Relaxed structures: C2/m Lu2Si2O7(110) on P42/mnm GeO2(100)

2 cells of Lu2Si2O7(110) on 4 of GeO2(100), with [1-10] along [01-1]; the film is strained by +3.3% and −4.6% in the plane and +0.5% along its normal. The learned potential PET-MAD placed the film on the substrate, for up to three pairs of terminations. DFT then relaxed up to 6 Å on each side of the interface, with the rest of the substrate held and the rest of the film rigid, and the same atoms of each slab alone.

The strained slab of C2/m Lu2Si2O7(110) alone (16 Lu, 56 O and 16 Si atoms), relaxed in r2SCAN+rVV10:
88
Lattice="2.8753 4.3996 0 -8.6258 4.3996 0 0 0 33.6" pbc="T T F"
O -1.379 2.995 6.749
O -5.691 5.195 6.749
O 1.939 4.665 7.009
O -2.373 6.865 7.009
Lu -2.124 4.831 7.408
Lu -6.437 7.031 7.408
Si -1.017 1.728 7.671
Si -5.33 3.927 7.67
O 0.438 2.073 8.399
O -3.875 4.273 8.399
O -2.078 1.711 8.94
O -6.391 3.91 8.94
O -1.447 4.805 9.378
O -5.76 7.004 9.378
Si -0.125 5.449 10.102
Si -4.439 7.648 10.101
Lu 0.966 2.158 10.493
Lu -3.347 4.358 10.493
O 0.722 4.293 10.873
O -3.591 6.493 10.873
O -3.465 2.296 11.046
O -7.778 4.495 11.045
O -0.678 2.143 12.099
O -4.991 4.343 12.099
O -1.858 4.571 12.086
O -6.171 6.771 12.086
Lu 2.128 4.454 12.576
Lu -2.184 6.653 12.576
Si -1.064 3.465 12.966
Si -5.377 5.665 12.966
O 0.239 4.086 13.714
O -4.073 6.285 13.714
O -2.07 3.05 14.169
O -6.383 5.249 14.169
O -1.505 6.404 14.618
O -5.818 8.603 14.618
Si -3.08 2.627 15.369
Si -7.393 4.827 15.369
Lu 0.917 3.838 15.756
Lu -3.396 6.038 15.756
O -2.283 1.522 16.245
O 0.847 1.75 16.235
O -6.596 3.722 16.245
O -3.466 3.95 16.235
O -0.701 3.797 17.365
O 2.433 4.025 17.352
O -5.013 5.997 17.365
O -1.88 6.225 17.352
Lu -0.769 1.708 17.843
Lu -5.082 3.908 17.843
Si -1.086 5.119 18.232
Si -5.399 7.319 18.232
O 0.217 5.74 18.98
O -4.096 7.939 18.98
O -2.093 4.703 19.435
O -6.406 6.903 19.435
O -0.09 1.458 19.884
O -4.403 3.658 19.884
Si 1.21 2.081 20.635
Si -3.102 4.281 20.635
Lu -1.981 1.093 21.022
Lu -6.294 3.292 21.022
O -2.305 3.176 21.511
O 0.825 3.404 21.501
O -6.618 5.375 21.511
O -3.488 5.604 21.501
O -0.71 5.469 22.591
O -5.023 7.668 22.591
O -0.576 1.247 22.755
O -4.889 3.447 22.755
Lu -0.809 3.395 23.146
Lu -5.122 5.595 23.146
Si -4.042 2.308 23.544
Si -8.354 4.508 23.544
O -2.721 2.97 24.247
O -7.034 5.17 24.247
O 2.25 3.868 24.735
O -2.063 6.068 24.735
O -0.263 3.467 25.245
O -4.575 5.667 25.245
Si 1.177 3.829 26.002
Si -3.136 6.028 26.002
Lu -2.031 2.921 26.23
Lu -6.344 5.12 26.23
O 1.064 5.285 26.667
O -3.249 7.485 26.667
O 1.536 2.553 26.913
O -2.777 4.753 26.913
